Relaxed structures: Pnma BaI2(100) on Fd-3m La2Sn2O7(100)

2 cells of BaI2(100) on 2 of La2Sn2O7(100), with [001] along [001]; the film is strained by +1.3% and +0.1% in the plane and −0.6% along its normal. The learned potential PET-MAD placed the film on the substrate, for up to three pairs of terminations. DFT then relaxed up to 6 Å on each side of the interface, with the rest of the substrate held and the rest of the film rigid, and the same atoms of each slab alone.

The interface (20 Ba, 40 I, 28 La, 98 O and 28 Sn atoms), relaxed in r2SCAN+rVV10:
214
Lattice="7.5693 7.5693 0 -7.5693 7.5693 0 0 0 56" pbc="T T F"
O -5.47 5.888 6.916
O -2.112 5.877 6.908
O 2.099 5.888 6.916
O 5.457 5.877 6.908
La -0.005 5.438 7.754
La -0.005 13.007 7.754
Sn -3.788 5.92 7.925
Sn 3.781 5.92 7.925
O -3.787 7.604 9.108
O 3.782 7.604 9.108
O -0.004 7.157 9.261
O -0.004 14.726 9.261
O -2.339 5.166 9.396
O 2.341 5.162 9.396
O -2.339 12.735 9.396
O 2.341 12.732 9.396
O 0 3.719 9.849
O 0 11.288 9.849
La -5.699 7.433 10.48
La -1.875 7.432 10.481
La 1.871 7.433 10.48
La 5.694 7.432 10.481
Sn -1.824 3.87 10.785
Sn 1.823 3.87 10.788
Sn -1.824 11.44 10.785
Sn 1.823 11.44 10.788
O -3.785 11.231 11.516
O 3.784 11.231 11.516
O -1.548 2.187 11.877
O 1.549 2.185 11.877
O -1.548 9.757 11.877
O 1.549 9.754 11.877
O -3.786 7.54 11.986
O 3.783 7.54 11.986
O -1.559 5.38 12.07
O 1.559 5.381 12.071
O -1.559 12.95 12.07
O 1.559 12.951 12.071
O -0.003 0.009 12.503
O -0.003 7.578 12.503
Sn 0 1.873 13.31
La -3.785 5.713 13.343
La 3.785 5.713 13.343
La -3.785 9.422 13.284
Sn 0 9.442 13.31
La 3.784 9.422 13.284
Sn 0 5.726 13.376
Sn 0 13.295 13.376
O 0 3.785 14.185
O 0 11.354 14.185
O -1.554 1.554 14.664
O 1.554 1.554 14.664
O -3.785 3.785 14.664
O 3.785 3.785 14.664
O -6.015 6.015 14.664
O -1.554 6.015 14.664
O 1.554 6.015 14.664
O 6.015 6.015 14.664
O -1.554 9.124 14.664
O 1.554 9.124 14.664
O -3.785 7.569 15.142
O 3.785 7.569 15.142
La -1.892 3.785 16.002
La 1.892 3.785 16.002
Sn -5.677 7.569 16.002
Sn -1.892 7.569 16.002
Sn 1.892 7.569 16.002
Sn 5.677 7.569 16.002
La -1.892 11.354 16.002
La 1.892 11.354 16.002
O 0 0 16.862
O 0 7.569 16.862
O 0 3.785 17.34
O -5.339 6.015 17.34
O -2.23 6.015 17.34
O 2.23 6.015 17.34
O 5.339 6.015 17.34
O -5.339 9.124 17.34
O -2.23 9.124 17.34
O 2.23 9.124 17.34
O 5.339 9.124 17.34
O 0 11.354 17.34
O -3.785 3.785 17.818
O 3.785 3.785 17.818
La 0 1.892 18.678
Sn -3.785 5.677 18.678
La 0 5.677 18.678
Sn 3.785 5.677 18.678
Sn -3.785 9.462 18.678
La 0 9.462 18.678
Sn 3.785 9.462 18.678
La 0 13.246 18.678
O -3.785 7.569 19.538
O 3.785 7.569 19.538
O 0 0 20.016
O -2.23 2.23 20.016
O 2.23 2.23 20.016
O -5.339 5.339 20.016
O -2.23 5.339 20.016
O 2.23 5.339 20.016
O 5.339 5.339 20.016
O 0 7.569 20.016
O -2.23 9.8 20.016
O 2.23 9.8 20.016
O 0 3.785 20.494
O 0 11.354 20.494
Sn -1.93 3.798 21.331
La 5.616 7.566 21.304
Sn -1.931 11.344 21.313
Sn 1.917 3.79 21.366
La 1.918 7.544 21.376
La -5.612 7.562 21.374
La -1.928 7.552 21.361
Sn 1.911 11.36 21.352
O -3.796 3.805 22.176
O 3.784 3.787 22.184
O -1.657 2.189 22.639
O -1.559 5.364 22.637
O -1.572 9.78 22.629
O -1.589 12.928 22.582
O -3.756 7.556 22.737
O 3.781 7.581 22.655
O 1.633 2.21 22.769
O 1.588 5.338 22.759
O 1.588 9.812 22.769
O 1.618 12.914 22.782
O -7.478 7.557 23.093
O 0.129 7.579 23.204
Sn -0.064 1.915 23.798
Sn -0.068 13.203 23.849
Sn -0.053 9.511 23.931
Sn -0.04 5.657 23.963
La 3.903 5.652 24.137
La 3.734 9.546 24.103
La -3.635 9.501 24.214
La -3.688 5.678 24.274
O -0.051 3.741 24.624
O -0.018 11.381 24.689
O -1.473 6.073 25.318
O -1.387 9.046 25.313
O -1.367 13.652 25.265
O -3.181 3.724 25.389
O 3.994 7.684 25.387
O -3.188 11.378 25.391
O -0.889 1.447 25.517
O -3.704 7.624 25.616
I 1.626 5.707 26.525
Sn 5.586 7.623 26.548
La -1.355 3.64 26.691
Sn -1.986 7.606 26.679
La -1.412 11.48 26.792
I 1.503 9.475 26.908
I 1.567 13.533 27.235
O 5.49 9.181 27.837
O 5.621 6.134 27.853
O -2.186 9.23 27.85
O -1.668 6.174 28.054
I 1.157 2.556 28.794
Ba 2.588 11.236 29.647
Ba 0.181 5.914 29.659
Ba 6.344 7.611 29.752
Ba -3.334 9.209 29.942
I -0.821 11.582 30.377
I 2.858 7.889 30.517
I -1.831 3.565 31.479
I -5.443 6.954 31.617
I 2.83 4.074 32.297
I -1.031 7.867 32.298
I 5.765 7.014 33.161
I 1.98 10.799 33.161
Ba 0.55 1.8 34.082
Ba -3.235 5.584 34.082
Ba 2.44 7.479 34.12
Ba -1.344 11.264 34.12
I 0.087 5.12 35.038
I -3.698 8.905 35.038
I 4.62 9.656 36.077
I 0.835 13.441 36.077
I 3.958 5.208 36.541
I 0.173 8.993 36.541
I 0.919 2.173 37.585
I -2.865 5.958 37.585
Ba 0.457 5.494 38.542
Ba 6.136 7.383 38.502
Ba -3.327 9.278 38.542
Ba 2.352 11.167 38.502
I 2.814 7.85 39.46
I -0.971 11.635 39.46
I -1.717 3.315 40.505
I -5.502 7.1 40.505
I 2.722 3.977 40.968
I -1.062 7.762 40.968
I 5.765 7.014 42.005
I 1.98 10.799 42.005
Ba 0.55 1.8 42.926
Ba -3.235 5.584 42.926
Ba 2.44 7.479 42.964
Ba -1.344 11.264 42.964
I 0.087 5.12 43.882
I -3.698 8.905 43.882
I 4.552 9.592 44.984
I 0.767 13.377 44.984
I 3.955 5.204 45.538
I 0.17 8.989 45.538
I 0.976 2.234 46.432
I -2.808 6.019 46.432
Ba 0.475 5.517 47.246
Ba -3.31 9.302 47.246
Ba 6.178 7.423 47.573
Ba 2.393 11.208 47.573
I 2.702 7.739 48.754
I -1.083 11.523 48.754
I -1.908 3.121 49.069
I -5.693 6.906 49.069

The strained slab of Pnma BaI2(100) alone (20 Ba and 40 I atoms), relaxed in r2SCAN+rVV10:
60
Lattice="7.5693 7.5693 0 -7.5693 7.5693 0 0 0 34.56" pbc="T T F"
I 3.783 5.052 6.754
I -0.001 8.833 6.751
I 0.786 2.06 7.108
I -2.997 5.846 7.102
Ba 0.485 5.538 8.221
Ba -3.295 9.322 8.22
Ba 6.12 7.387 8.528
Ba 2.341 11.178 8.532
I 2.86 7.913 9.377
I -0.922 11.697 9.378
I -1.738 3.325 10.297
I -5.516 7.106 10.295
I 2.672 3.943 10.836
I -1.112 7.728 10.837
I 5.75 7.02 11.915
I 1.965 10.805 11.915
Ba 0.535 1.805 12.835
Ba -3.25 5.59 12.835
Ba 2.425 7.485 12.874
Ba -1.359 11.27 12.874
I 0.072 5.125 13.792
I -3.713 8.91 13.792
I 4.605 9.662 14.831
I 0.82 13.446 14.831
I 3.943 5.214 15.295
I 0.158 8.998 15.295
I 0.904 2.179 16.339
I -2.881 5.963 16.339
Ba 0.442 5.499 17.296
Ba 6.121 7.388 17.255
Ba -3.342 9.284 17.296
Ba 2.336 11.173 17.255
I 2.799 7.856 18.213
I -0.986 11.641 18.213
I -1.732 3.321 19.259
I -5.517 7.105 19.259
I 2.707 3.982 19.722
I -1.077 7.767 19.722
I 5.75 7.02 20.759
I 1.965 10.805 20.759
Ba 0.535 1.805 21.68
Ba -3.25 5.59 21.68
Ba 2.425 7.485 21.718
Ba -1.359 11.27 21.718
I 0.072 5.125 22.636
I -3.713 8.91 22.636
I 4.537 9.598 23.737
I 0.752 13.382 23.737
I 3.94 5.21 24.291
I 0.155 8.994 24.291
I 0.961 2.239 25.185
I -2.823 6.024 25.185
Ba 0.46 5.523 25.999
Ba -3.325 9.307 25.999
Ba 6.163 7.429 26.327
Ba 2.378 11.214 26.327
I 2.687 7.744 27.508
I -1.098 11.529 27.508
I -1.923 3.126 27.823
I -5.708 6.911 27.823

The interface (20 Ba, 40 I, 28 La, 98 O and 28 Sn atoms), relaxed in r2SCAN+rVV10:
214
Lattice="7.5693 7.5693 0 -7.5693 7.5693 0 0 0 56" pbc="T T F"
O -5.198 5.312 6.553
O 2.371 5.312 6.553
La 0.355 5.143 7.768
La 0.355 12.713 7.768
Sn -3.867 5.51 7.937
Sn 3.703 5.51 7.937
O -2.212 4.564 8.52
O -2.212 12.133 8.52
O -3.405 7.289 8.625
O 4.165 7.289 8.625
O 0.046 7.038 8.797
O 0.045 14.607 8.797
O -5.069 9.916 9.133
O 2.5 9.916 9.133
O 2.227 5.332 9.26
O 2.227 12.902 9.26
O 0.009 3.722 9.626
O 0.009 11.292 9.626
La -5.524 7.888 9.926
La 2.046 7.888 9.926
La -1.683 7.566 10.256
La 5.886 7.566 10.256
Sn -1.828 3.844 10.434
Sn -1.828 11.413 10.434
Sn 1.935 3.702 10.463
Sn 1.935 11.271 10.463
O -3.681 3.81 11.256
O -3.681 11.38 11.256
O -1.512 2.164 11.514
O -3.73 7.596 11.545
O 3.84 7.596 11.545
O -1.512 9.733 11.514
O -1.533 5.465 11.559
O -1.533 13.034 11.559
O 1.599 2.163 11.746
O 1.599 9.732 11.746
O 1.573 5.165 11.828
O 1.573 12.734 11.828
O -7.564 7.569 12.159
O 0.005 7.569 12.159
La -3.861 5.725 12.944
La 3.709 5.725 12.944
Sn 0.015 1.865 13.014
Sn 0.011 5.699 13.009
La -3.795 9.409 12.995
Sn 0.015 9.435 13.014
La 3.775 9.409 12.995
Sn 0.011 13.269 13.009
O 0 3.785 13.849
O 0 11.354 13.849
O -1.554 1.554 14.327
O 1.554 1.554 14.327
O -3.785 3.785 14.327
O 3.785 3.785 14.327
O -6.015 6.015 14.327
O -1.554 6.015 14.327
O 1.554 6.015 14.327
O 6.015 6.015 14.327
O -1.554 9.124 14.327
O 1.554 9.124 14.327
O -3.785 7.569 14.805
O 3.785 7.569 14.805
La -1.892 3.785 15.665
La 1.892 3.785 15.665
Sn -5.677 7.569 15.665
Sn -1.892 7.569 15.665
Sn 1.892 7.569 15.665
Sn 5.677 7.569 15.665
La -1.892 11.354 15.665
La 1.892 11.354 15.665
O 0 0 16.525
O 0 7.569 16.525
O 0 3.785 17.003
O -5.339 6.015 17.003
O -2.23 6.015 17.003
O 2.23 6.015 17.003
O 5.339 6.015 17.003
O -5.339 9.124 17.003
O -2.23 9.124 17.003
O 2.23 9.124 17.003
O 5.339 9.124 17.003
O 0 11.354 17.003
O -3.785 3.785 17.481
O 3.785 3.785 17.481
La 0 1.892 18.341
Sn -3.785 5.677 18.341
La 0 5.677 18.341
Sn 3.785 5.677 18.341
Sn -3.785 9.462 18.341
La 0 9.462 18.341
Sn 3.785 9.462 18.341
La 0 13.246 18.341
O -3.785 7.569 19.201
O 3.785 7.569 19.201
O 0 0 19.679
O -2.23 2.23 19.679
O 2.23 2.23 19.679
O -5.339 5.339 19.679
O -2.23 5.339 19.679
O 2.23 5.339 19.679
O 5.339 5.339 19.679
O 0 7.569 19.679
O -2.23 9.8 19.679
O 2.23 9.8 19.679
O 0 3.785 20.158
O 0 11.354 20.158
Sn -1.917 3.768 21
Sn 1.917 3.77 20.987
La -5.624 7.583 21.016
La 1.938 7.6 21.008
La 5.626 7.632 21.041
Sn -1.916 11.334 21.007
Sn 1.922 11.341 20.995
La -1.944 7.648 21.052
O 3.777 3.79 21.837
O 3.787 11.34 21.858
O -1.434 2.214 22.236
O -1.423 9.789 22.24
O 1.607 2.193 22.263
O 1.603 9.771 22.261
O -1.681 5.325 22.415
O 3.77 7.545 22.448
O -1.679 12.891 22.43
O 1.611 5.323 22.458
O -3.804 7.523 22.467
O 1.637 12.888 22.482
O -0.03 7.49 22.704
O -0.042 15.04 22.731
Sn 0.069 1.838 23.547
Sn -0.066 5.649 23.531
Sn -0.051 13.185 23.541
Sn 0.085 9.403 23.568
La 3.75 5.509 23.707
La -3.761 5.496 23.762
La 3.524 9.352 24.049
La -4.095 9.309 24.09
O 0.073 3.801 24.331
O 0.079 11.352 24.357
O 1.507 8.824 24.816
O -1.516 1.538 24.854
O -6.145 8.837 24.862
O -1.477 9.073 24.87
O -3.258 11.344 25.102
O -3.201 3.776 25.247
O -0.823 6.053 25.383
O -3.571 7.225 25.375
O 4.05 7.209 25.379
O -0.733 13.583 25.455
Sn 5.81 7.585 26.1
La -1.227 3.503 26.213
Sn -1.833 7.613 26.177
La -1.388 11.103 26.186
O -1.936 9.085 27.517
O 6.17 8.764 27.621
I 1.925 2.998 28.122
I -1.744 5.866 28.57
I 1.372 9.049 28.589
I 5.227 5.436 28.848
Ba -0.17 0.557 29.646
Ba -2.159 9.399 29.917
Ba 1.675 5.816 30.074
Ba 3.303 11.229 30.302
I -4.655 7.099 30.86
I -0.836 3.465 31.133
I 3.749 7.996 31.993
I 0.074 11.542 31.972
I 3.172 3.547 32.449
I -0.646 7.274 32.511
I 0.08 0.461 33.562
I -3.705 4.246 33.562
Ba -0.385 3.786 34.521
Ba 5.295 5.676 34.483
Ba -4.17 7.57 34.521
Ba 1.51 9.461 34.483
I 1.974 6.139 35.439
I -1.81 9.923 35.439
I 5.007 9.175 36.478
I 1.223 12.96 36.478
I 1.886 2.268 36.942
I -1.899 6.052 36.942
I 4.921 5.307 37.986
I 1.136 9.091 37.986
Ba 1.601 5.768 38.943
Ba 7.281 7.659 38.903
Ba -2.184 9.553 38.943
Ba 3.496 11.443 38.903
I -0.756 3.412 39.861
I -4.541 7.197 39.861
I 3.779 7.943 40.906
I -0.006 11.728 40.906
I 3.117 3.504 41.369
I -0.667 7.288 41.369
I 0.08 0.461 42.406
I -3.705 4.246 42.406
Ba 5.295 5.676 43.327
Ba 1.51 9.461 43.327
Ba -0.385 3.786 43.365
Ba -4.17 7.57 43.365
I 1.974 6.139 44.283
I -1.81 9.923 44.283
I 5.071 9.243 45.385
I 1.287 13.027 45.385
I 1.89 2.271 45.939
I -1.894 6.056 45.939
I 4.861 5.25 46.833
I 1.076 9.034 46.833
Ba 1.577 5.751 47.647
Ba -2.208 9.536 47.647
Ba 7.24 7.617 47.974
Ba 3.455 11.402 47.974
I -0.644 3.524 49.155
I -4.429 7.309 49.155
I 3.973 8.134 49.47
I 0.189 11.919 49.47

The interface (20 Ba, 40 I, 28 La, 98 O and 28 Sn atoms), relaxed in r2SCAN+rVV10:
214
Lattice="7.5693 7.5693 0 -7.5693 7.5693 0 0 0 57.6" pbc="T T F"
O -5.198 5.312 7.259
O 2.371 5.312 7.259
La 0.355 5.143 8.474
La 0.355 12.713 8.474
Sn -3.867 5.51 8.643
Sn 3.703 5.51 8.643
O -2.212 4.564 9.225
O -2.212 12.133 9.225
O -3.405 7.289 9.33
O 4.165 7.289 9.33
O 0.046 7.038 9.503
O 0.045 14.607 9.503
O -5.069 9.916 9.838
O 2.5 9.916 9.838
O 2.227 5.332 9.965
O 2.227 12.902 9.965
O 0.009 3.722 10.332
O 0.009 11.292 10.332
La -5.524 7.888 10.632
La 2.046 7.888 10.632
La -1.683 7.566 10.961
La 5.886 7.566 10.961
Sn -1.828 3.844 11.139
Sn -1.828 11.413 11.139
Sn 1.935 3.702 11.168
Sn 1.935 11.271 11.168
O -3.681 3.81 11.962
O -3.681 11.38 11.962
O -1.512 2.164 12.22
O -1.512 9.733 12.22
O -1.533 5.465 12.264
O -3.73 7.596 12.251
O 3.84 7.596 12.251
O -1.533 13.034 12.264
O 1.599 2.163 12.452
O 1.573 5.165 12.534
O 1.599 9.732 12.452
O 1.573 12.734 12.534
O -7.564 7.569 12.864
O 0.005 7.569 12.864
La -3.861 5.725 13.649
La 3.709 5.725 13.649
Sn 0.015 1.865 13.72
Sn 0.011 5.699 13.715
La -3.795 9.409 13.701
Sn 0.015 9.435 13.72
La 3.775 9.409 13.701
Sn 0.011 13.269 13.715
O 0 3.785 14.555
O 0 11.354 14.555
O -1.554 1.554 15.033
O 1.554 1.554 15.033
O -3.785 3.785 15.033
O 3.785 3.785 15.033
O -6.015 6.015 15.033
O -1.554 6.015 15.033
O 1.554 6.015 15.033
O 6.015 6.015 15.033
O -1.554 9.124 15.033
O 1.554 9.124 15.033
O -3.785 7.569 15.511
O 3.785 7.569 15.511
La -1.892 3.785 16.371
La 1.892 3.785 16.371
Sn -5.677 7.569 16.371
Sn -1.892 7.569 16.371
Sn 1.892 7.569 16.371
Sn 5.677 7.569 16.371
La -1.892 11.354 16.371
La 1.892 11.354 16.371
O 0 0 17.231
O 0 7.569 17.231
O 0 3.785 17.709
O -5.339 6.015 17.709
O -2.23 6.015 17.709
O 2.23 6.015 17.709
O 5.339 6.015 17.709
O -5.339 9.124 17.709
O -2.23 9.124 17.709
O 2.23 9.124 17.709
O 5.339 9.124 17.709
O 0 11.354 17.709
O -3.785 3.785 18.187
O 3.785 3.785 18.187
La 0 1.892 19.047
Sn -3.785 5.677 19.047
La 0 5.677 19.047
Sn 3.785 5.677 19.047
Sn -3.785 9.462 19.047
La 0 9.462 19.047
Sn 3.785 9.462 19.047
La 0 13.246 19.047
O -3.785 7.569 19.907
O 3.785 7.569 19.907
O 0 0 20.385
O -2.23 2.23 20.385
O 2.23 2.23 20.385
O -5.339 5.339 20.385
O -2.23 5.339 20.385
O 2.23 5.339 20.385
O 5.339 5.339 20.385
O 0 7.569 20.385
O -2.23 9.8 20.385
O 2.23 9.8 20.385
O 0 3.785 20.863
O 0 11.354 20.863
Sn -1.918 3.763 21.714
Sn 1.92 3.774 21.686
La -5.634 7.594 21.723
La -1.935 7.628 21.747
La 1.939 7.593 21.719
Sn -1.913 11.336 21.71
Sn 1.919 11.347 21.696
La 5.62 7.641 21.752
O -3.794 3.796 22.553
O -3.785 11.328 22.555
O 1.589 2.209 22.942
O -1.422 9.784 22.949
O -1.446 2.228 22.98
O 1.609 9.772 22.963
O -1.673 5.317 23.13
O -3.785 7.532 23.142
O 3.754 7.528 23.14
O -1.685 12.889 23.142
O 1.616 5.316 23.164
O 1.605 12.902 23.183
O -0.075 15.057 23.421
O -0.038 7.472 23.483
Sn 0.098 1.842 24.271
Sn -0.057 5.595 24.25
Sn 0.095 9.433 24.264
Sn -0.072 13.231 24.267
La -3.807 5.521 24.444
La 3.767 5.495 24.438
La -4.017 9.36 24.707
La 3.528 9.33 24.773
O 0.113 3.775 25.1
O 0.05 11.39 25.066
O -6.004 8.729 25.407
O -1.389 1.549 25.646
O 1.48 8.903 25.565
O -1.486 9.15 25.567
O -3.243 3.79 25.857
O -3.24 11.356 25.941
O 4.089 7.229 25.952
O -0.864 5.971 26.116
O -3.511 7.239 26.088
O -0.779 13.62 26.185
Sn -1.734 7.616 26.773
Sn 5.755 7.62 26.881
La -1.302 11.116 26.933
La -1.376 3.542 26.96
O 5.284 9.047 28.166
O -1.528 8.754 28.339
I 1.741 6.553 28.459
I 1.012 1.194 28.619
I 1.648 10.781 28.977
I 5.445 5.709 29.457
Ba 2.289 3.831 30.398
I -1.173 4.542 30.445
Ba 4.428 9.126 30.369
Ba -0.509 8.2 30.467
Ba 1.134 13.598 30.775
I -3.93 8.241 31.424
I 2.496 7.224 32.574
I -0.998 11.206 32.565
I -0.56 0.66 32.959
I 3.291 11.814 33.043
I 2.505 3.471 33.983
I -1.28 7.255 33.983
Ba -0.82 3.935 34.942
Ba 4.859 5.825 34.904
Ba -4.604 7.72 34.942
Ba 1.075 9.61 34.904
I 4.397 9.145 35.86
I 0.612 12.93 35.86
I 1.36 6.112 36.899
I -2.425 9.897 36.899
I 0.698 1.665 37.363
I -3.086 5.449 37.363
I 5.229 6.199 38.407
I 1.444 9.983 38.407
Ba 2.876 3.839 39.323
Ba -0.908 7.623 39.323
Ba 4.767 9.519 39.364
Ba 0.982 13.304 39.364
I -0.446 4.306 40.282
I -4.23 8.091 40.282
I 2.592 7.341 41.327
I -1.192 11.125 41.327
I 7.032 8.002 41.79
I 3.247 11.787 41.79
I 2.505 3.471 42.827
I -1.28 7.255 42.827
Ba 4.859 5.825 43.748
Ba 1.075 9.61 43.748
Ba -0.82 3.935 43.786
Ba -4.604 7.72 43.786
I 4.397 9.145 44.704
I 0.612 12.93 44.704
I 1.385 6.134 45.584
I -2.399 9.918 45.584
I 0.672 1.641 46.169
I -3.113 5.426 46.169
I 5.188 6.158 47.413
I 1.403 9.943 47.413
Ba 2.796 3.757 47.838
Ba -0.989 7.542 47.838
Ba 5.049 9.807 48.279
Ba 1.265 13.591 48.279
I -0.042 4.706 49.426
I -3.826 8.491 49.426
I -0.408 0.567 50.329
I -4.193 4.351 50.329

The strained slab of Pnma BaI2(100) alone (20 Ba and 40 I atoms), relaxed in r2SCAN+rVV10:
60
Lattice="7.5693 7.5693 0 -7.5693 7.5693 0 0 0 35.84" pbc="T T F"
I 1.085 6.176 6.899
I 0.308 1.368 7.466
I 1.763 10.406 7.846
I 5.151 5.891 8.128
Ba 2.385 3.83 8.98
Ba 4.833 9.262 9.115
Ba -0.421 7.969 9.273
Ba 0.879 13.462 9.256
I -3.92 8.116 9.656
I -0.805 4.449 10.039
I 2.572 7.418 11.12
I -1.07 11.124 11.148
I 3.163 11.918 11.64
I -0.475 0.522 11.678
I 2.497 3.522 12.603
I -1.288 7.306 12.603
Ba 4.851 5.876 13.524
Ba 1.067 9.661 13.524
Ba -0.827 3.986 13.562
Ba -4.612 7.771 13.562
I 4.389 9.196 14.48
I 0.604 12.981 14.48
I 1.352 6.163 15.519
I -2.433 9.948 15.519
I 0.69 1.716 15.983
I -3.094 5.5 15.983
I 5.221 6.25 17.027
I 1.436 10.034 17.027
Ba 2.869 3.89 17.943
Ba -0.916 7.674 17.943
Ba 4.759 9.57 17.984
Ba 0.975 13.355 17.984
I -0.454 4.357 18.902
I -4.238 8.142 18.902
I 2.584 7.392 19.947
I -1.2 11.176 19.947
I 7.024 8.053 20.41
I 3.239 11.838 20.41
I 2.497 3.522 21.447
I -1.288 7.306 21.447
Ba -0.827 3.986 22.406
Ba 4.851 5.876 22.368
Ba -4.612 7.771 22.406
Ba 1.067 9.661 22.368
I 4.389 9.196 23.324
I 0.604 12.981 23.324
I 1.378 6.185 24.204
I -2.407 9.97 24.204
I 0.664 1.692 24.789
I -3.121 5.477 24.789
I 5.18 6.209 26.033
I 1.396 9.994 26.033
Ba 2.788 3.808 26.458
Ba -0.996 7.593 26.458
Ba 5.041 9.858 26.899
Ba 1.257 13.642 26.899
I -0.05 4.757 28.046
I -3.834 8.542 28.046
I -0.416 0.618 28.949
I -4.201 4.402 28.949
